Computed properties of Cs2PoAt6 (Fm-3m)

The starting structure is a guess, made by putting other elements into another crystal's structure, with its cell estimated from like compounds, by learned potentials and a fit to DFT's volumes.

We optimised the atoms and lattice with plane-wave HSE06 in our DFT code, keeping the symmetry. For comparison we relaxed it with r2SCAN (our DFT code) and the machine-learned potential PET-MAD-S 1.6.

Computing times, on virtual CPUs of a shared AMD EPYC server
Method | k-points | One run
HSE06 (our DFT code) | 4×4×4 | 51 s on 12 CPUs
HSE06 (VASP) | 2×2×2 | not given
r2SCAN (our DFT code) | 4×4×4 | 37 s on 2 CPUs
r2SCAN+D3(BJ) (VASP) | 4×4×4 | not given
TASK (VASP) | 4×4×4 | not given
HISS (our DFT code) | 2×2×2 | 74 s on 2 CPUs
PET-MAD-S 1.6 | n/a | under 1 s on 1 CPU
One run is the wall time to compute the 9-atom cell from scratch, at fixed geometry with those k-points, plus any analysis of its bands, orbitals and charges, which differs between methods. Semilocal runs correct the energies, forces and stresses of HSE06 (VASP) for a coarse k-mesh, and a single run's time leaves them out.

Spin-orbit coupling splits the 6p bands of At and Po by 2 eV or more, so the gaps, masses and densities of states of a method without it are rough.

Band gap (eV): HSE06 gives 1.65, r2SCAN gives 1.13
Formation energy (eV/atom): HSE06 gives −1.179, r2SCAN gives −1.145, PET-MAD-S 1.6 gives −1.076
Volume per atom (Å³): HSE06 gives 51.99, r2SCAN gives 51.37, PET-MAD-S 1.6 gives 52.72
Bulk modulus (GPa): PET-MAD-S 1.6 gives 8
Harmonic-mean electron mass (m_e): r2SCAN gives 0.212
Shear modulus (GPa): PET-MAD-S 1.6 gives 5

In HSE06 the gap is indirect; the valence edge is mainly At p; the conduction edge is mainly Po p and At p. PBEsol in our DFT code disagrees on the band gap, giving 0.62 eV.

At 0 K, PBEsol in our DFT code finds a vibration that is very soft or unstable.

The crystal is cubic (Fm-3m). Its primitive cell in POSCAR format:
Cs2PoAt6
1.0
0 6.1618 6.1618
6.1618 0 6.1618
6.1618 6.1618 0
Cs Po At
2 1 6
Direct
0.25 0.25 0.25
0.75 0.75 0.75
0 0 0
0.749 0.251 0.251
0.251 0.749 0.749
0.251 0.749 0.251
0.749 0.251 0.749
0.251 0.251 0.749
0.749 0.749 0.251

Po has 6 At at 3.09 Å.